Relaxed structures from a DFT study of the aqueous equilibrium C7H6O3 ⇌ C7H5O3⁻ + H⁺; ligand, in any protonation state: salicylate

They can include metastable forms and fragments. Learned potentials proposed many of the starting structures.

A dissolved species (7 C, 6 H and 3 O atoms, singlet), relaxed in B3LYP-D4 in a continuum of water:
16
pbc="F F F"
O -1.659 1.01 -1.365
C -1.023 0.425 -0.331
C -1.752 0.179 0.843
C -1.135 -0.422 1.934
C 0.22 -0.793 1.883
C 0.948 -0.555 0.726
C 0.347 0.054 -0.396
C 1.102 0.313 -1.629
O 0.609 0.846 -2.628
O 2.378 -0.068 -1.605
H -2.804 0.47 0.876
H -1.715 -0.607 2.841
H 0.696 -1.264 2.745
H 2 -0.838 0.672
H -1.007 1.109 -2.103
H 2.795 0.141 -2.462

A dissolved species with 12 outer waters (7 C, 30 H and 15 O atoms, singlet), relaxed in B3LYP-D4 in a continuum of water:
52
pbc="F F F"
O -1.312 0.181 2.441
C -0.418 -0.424 3.257
C -0.831 -0.776 4.549
C 0.059 -1.401 5.416
C 1.375 -1.687 5.016
C 1.789 -1.342 3.736
C 0.907 -0.709 2.836
C 1.333 -0.347 1.477
O 0.549 0.207 0.675
O 2.564 -0.635 1.148
H -1.855 -0.548 4.853
H -0.274 -1.67 6.422
H 2.067 -2.177 5.704
H 2.807 -1.559 3.41
H -0.85 0.36 1.581
H 2.782 -0.381 0.18
O -1.62 3.956 0.618
H -1.804 3.569 1.488
H -2.293 3.556 0.012
O 1.43 -1.373 -3.065
H 2.113 -1.033 -2.445
H 0.591 -1.328 -2.548
O -1.113 1.654 -2.523
H -1.122 0.712 -2.225
H -0.493 2.082 -1.886
O 2.635 2.267 -2.335
H 2.122 1.94 -3.114
H 1.945 2.6 -1.723
O 2.02 -3.945 -3.86
H 2.086 -3.915 -4.826
H 1.807 -3.017 -3.595
O 0.55 2.724 -0.542
H 0.631 1.88 -0.054
H -0.154 3.231 -0.069
O 3.222 -0.125 -1.296
H 3.065 0.801 -1.648
H 4.167 -0.304 -1.424
O -0.811 -0.91 -1.531
H -1.572 -1.475 -1.243
H -0.366 -0.624 -0.709
O 1.023 1.131 -4.314
H 1.191 0.211 -4.007
H 0.201 1.377 -3.836
O -3.277 2.831 -1.277
H -2.572 2.353 -1.782
H -3.858 2.134 -0.935
O -2.913 -2.436 -0.681
H -3.181 -2.078 0.202
H -3.691 -2.321 -1.247
O -3.52 -1.457 1.816
H -4.33 -0.925 1.846
H -2.802 -0.835 2.061

A dissolved species with 12 outer waters (7 C, 30 H and 15 O atoms, singlet), relaxed in B3LYP-D4 in a continuum of water:
52
pbc="F F F"
O -1.07 -0.422 2.59
C -0.327 -1.334 3.257
C -0.959 -2.124 4.226
C -0.226 -3.071 4.936
C 1.147 -3.247 4.696
C 1.778 -2.465 3.736
C 1.059 -1.502 3
C 1.713 -0.682 1.969
O 1.063 0.137 1.283
O 2.995 -0.861 1.798
H -2.026 -1.979 4.408
H -0.729 -3.682 5.688
H 1.714 -3.991 5.257
H 2.843 -2.592 3.537
H -0.468 0.022 1.934
H 3.385 -0.27 1.047
O -2.239 0.207 -1.276
H -2.629 -0.3 -0.527
H -2.143 1.145 -0.98
O -2.965 -1.433 0.827
H -3.852 -1.611 1.174
H -2.444 -1.076 1.579
O 2.756 2.318 -1.448
H 2.322 1.776 -2.146
H 2.028 2.57 -0.829
O 1.48 0.641 -3.276
H 2.076 0.072 -3.786
H 1.074 0.053 -2.582
O 0.294 -0.763 -1.304
H 0.669 -0.41 -0.473
H -0.627 -0.39 -1.326
O -1.706 2.827 -0.664
H -1.586 3.259 -1.554
H -2.375 3.355 -0.202
O 0.834 2.829 0.457
H 0.934 1.936 0.84
H -0.081 2.842 0.089
O -1.305 3.877 -3.112
H -1.057 3.103 -3.689
H -0.532 4.461 -3.125
O -0.706 1.709 -4.617
H -1.447 1.086 -4.426
H 0.083 1.303 -4.189
O -2.831 0.056 -3.931
H -2.717 -0.863 -4.219
H -2.686 0.039 -2.953
O 4.154 0.526 -0.011
H 4.559 -0.072 -0.658
H 3.629 1.186 -0.55
O -0.846 -3.121 -0.124
H -0.362 -2.396 -0.571
H -1.647 -2.676 0.22

A dissolved species with 12 outer waters (7 C, 30 H and 15 O atoms, singlet), relaxed in B3LYP-D4 in a continuum of water:
52
pbc="F F F"
O -0.592 -0.442 1.484
C 0.26 -0.463 2.537
C -0.277 -0.456 3.83
C 0.575 -0.454 4.932
C 1.969 -0.454 4.763
C 2.503 -0.453 3.481
C 1.665 -0.46 2.349
C 2.217 -0.46 0.983
O 1.467 -0.576 -0.014
O 3.508 -0.332 0.872
H -1.362 -0.452 3.95
H 0.148 -0.452 5.937
H 2.629 -0.454 5.633
H 3.584 -0.451 3.335
H -0.041 -0.515 0.656
H 3.835 -0.28 -0.119
O -1.609 2.194 -1.454
H -1.647 2.302 -0.472
H -2.197 1.424 -1.618
O -4.421 1.462 1.54
H -4.146 0.528 1.425
H -4.816 1.697 0.669
O 4.378 -0.177 -1.507
H 4.102 0.712 -1.85
H 3.804 -0.821 -1.985
O 1.107 -0.29 -4.195
H 0.232 -0.601 -4.472
H 0.934 0.358 -3.466
O 0.895 1.342 -2.016
H -0.013 1.693 -1.81
H 1.097 0.706 -1.302
O -3.39 0.025 -1.629
H -3.334 -0.47 -0.776
H -3.396 -0.643 -2.33
O 2.174 -4.655 -2.572
H 2.212 -3.671 -2.503
H 1.234 -4.87 -2.489
O -5.31 1.933 -1.078
H -6.208 1.606 -1.243
H -4.713 1.22 -1.405
O -1.762 2.24 1.313
H -1.34 1.368 1.428
H -2.724 2.052 1.438
O 2.389 -1.909 -2.375
H 1.979 -1.565 -1.554
H 1.921 -1.424 -3.099
O 3.446 2.244 -2.414
H 2.483 2.081 -2.265
H 3.674 2.978 -1.823
O -3.256 -1.032 0.915
H -3.537 -1.933 1.134
H -2.33 -0.954 1.229

A dissolved species (7 C, 5 H and 3 O atoms, charge -1, singlet), relaxed in B3LYP-D4 in a continuum of water:
15
pbc="F F F"
O -1.347 1.209 1.49
C -0.597 0.311 0.815
C -0.409 -0.968 1.365
C 0.36 -1.913 0.688
C 0.953 -1.6 -0.544
C 0.765 -0.331 -1.088
C -0.005 0.643 -0.43
C -0.199 2.011 -1.032
O -0.917 2.837 -0.363
O 0.332 2.286 -2.135
H -0.875 -1.202 2.325
H 0.499 -2.905 1.127
H 1.555 -2.343 -1.072
H 1.22 -0.073 -2.047
H -1.335 2.038 0.902

A dissolved species with 12 outer waters (7 C, 29 H and 15 O atoms, charge -1, singlet), relaxed in B3LYP-D4 in a continuum of water:
51
pbc="F F F"
O 1.105 -1.148 2.481
C 1 -2.283 1.753
C 0.934 -3.512 2.425
C 0.842 -4.697 1.7
C 0.817 -4.676 0.297
C 0.881 -3.456 -0.369
C 0.966 -2.241 0.335
C 1.014 -0.934 -0.391
O 1.072 0.131 0.321
O 0.988 -0.911 -1.649
H 0.96 -3.516 3.517
H 0.791 -5.65 2.234
H 0.751 -5.608 -0.268
H 0.868 -3.429 -1.459
H 1.123 -0.403 1.801
O 2.574 2.321 1.287
H 2.18 1.52 0.886
H 2.308 2.28 2.237
O -2.951 -1.471 -1.55
H -2.254 -1.798 -2.178
H -3.79 -1.783 -1.919
O -0.211 0.475 4.378
H 0.129 -0.25 3.818
H -0.995 0.823 3.884
O -1.025 -0.136 -5.142
H -1.933 0.176 -5.277
H -0.644 0.475 -4.464
O -2.463 1.257 -1.787
H -2.698 0.302 -1.712
H -1.618 1.265 -2.299
O -0.911 -2.184 -3.217
H -0.184 -1.819 -2.663
H -0.995 -1.539 -3.956
O 0.646 3.943 0.128
H -0.092 3.3 0.243
H 1.401 3.478 0.563
O 1.776 2.317 3.941
H 2.498 2.074 4.54
H 1.059 1.657 4.126
O 1.266 3.615 -2.501
H 1.032 3.793 -1.551
H 0.882 4.352 -2.999
O 0.008 1.229 -3.029
H 0.461 0.538 -2.484
H 0.481 2.082 -2.868
O -1.124 1.822 0.516
H -0.371 1.193 0.443
H -1.681 1.635 -0.284
O -2.335 1.452 2.915
H -2.607 2.329 3.226
H -1.927 1.609 2.023

A dissolved species with 12 outer waters (7 C, 29 H and 15 O atoms, charge -1, singlet), relaxed in B3LYP-D4 in a continuum of water:
51
pbc="F F F"
O -0.562 -2.305 1.945
C 0.157 -2.561 0.825
C 0.032 -3.82 0.222
C 0.761 -4.115 -0.928
C 1.627 -3.164 -1.488
C 1.752 -1.916 -0.885
C 1.025 -1.586 0.272
C 1.133 -0.223 0.879
O 0.334 0.041 1.849
O 1.951 0.618 0.426
H -0.643 -4.553 0.668
H 0.654 -5.098 -1.393
H 2.197 -3.397 -2.39
H 2.419 -1.169 -1.313
H -0.37 -1.343 2.173
O -2.071 0.623 0.385
H -1.965 1.604 0.301
H -1.305 0.366 0.937
O 0.233 0.943 -3.117
H 0.411 1.592 -2.397
H -0.403 0.299 -2.725
O -3.956 -0.051 2.29
H -3.365 0.234 1.553
H -3.79 -1.019 2.353
O -1.582 -0.785 -1.922
H -1.801 -0.277 -1.101
H -2.412 -0.821 -2.42
O 3.909 1.049 -1.516
H 3.251 0.812 -0.824
H 3.541 0.654 -2.342
O -1.44 3.306 0.445
H -0.632 3.231 -0.111
H -1.114 3.134 1.362
O -2.738 1.448 4.229
H -2.47 0.87 4.959
H -3.193 0.851 3.58
O 0.826 2.695 -1.026
H 1.612 3.205 -1.33
H 1.207 2.008 -0.432
O 3.295 3.703 -1.807
H 3.604 2.761 -1.746
H 3.368 3.932 -2.746
O 2.682 -0.017 -3.777
H 2.926 0.431 -4.601
H 1.762 0.303 -3.573
O -0.485 2.463 2.918
H -1.274 2.129 3.406
H -0.077 1.647 2.545
O -3.293 -2.769 2.227
H -3.411 -3.28 3.042
H -2.319 -2.685 2.12

A dissolved species with 12 outer waters (7 C, 29 H and 15 O atoms, charge -1, singlet), relaxed in B3LYP-D4 in a continuum of water:
51
pbc="F F F"
O 0.054 -1.867 0.787
C 0.778 -2.728 0.03
C 0.86 -4.071 0.424
C 1.598 -4.973 -0.339
C 2.261 -4.55 -1.501
C 2.176 -3.216 -1.891
C 1.44 -2.283 -1.141
C 1.355 -0.851 -1.575
O 0.671 -0.061 -0.817
O 1.928 -0.474 -2.62
H 0.339 -4.387 1.33
H 1.658 -6.018 -0.025
H 2.838 -5.261 -2.096
H 2.685 -2.873 -2.793
H 0.144 -0.971 0.32
O -0.421 1.543 2.675
H 0.268 1.778 2.011
H -1.239 1.363 2.142
O -1.752 1.334 -4.036
H -1.758 1.449 -3.052
H -2.222 2.107 -4.384
O 1.415 2.099 0.666
H 1.29 1.314 0.079
H 2.366 2.153 0.842
O -1.493 1.556 -1.323
H -1.097 2.451 -1.172
H -0.722 0.95 -1.225
O -0.801 3.477 4.589
H -0.662 2.777 3.905
H -0.663 3.025 5.434
O -2.631 0.981 1.167
H -2.708 -0.001 1.218
H -2.3 1.169 0.258
O -0.129 3.896 -0.814
H 0.487 3.396 -0.234
H 0.384 4.031 -1.647
O -2.716 -1.803 1.425
H -2.668 -1.878 2.406
H -1.796 -1.97 1.135
O 0.226 -1.006 3.496
H 0.029 -0.066 3.257
H 0.288 -1.446 2.624
O -2.298 -1.82 4.184
H -2.257 -2.696 4.596
H -1.352 -1.561 4.031
O 1.027 1.61 -4.166
H 0.049 1.498 -4.191
H 1.349 0.901 -3.557
O 1.385 4.084 -3.118
H 1.067 4.705 -3.79
H 1.271 3.182 -3.523
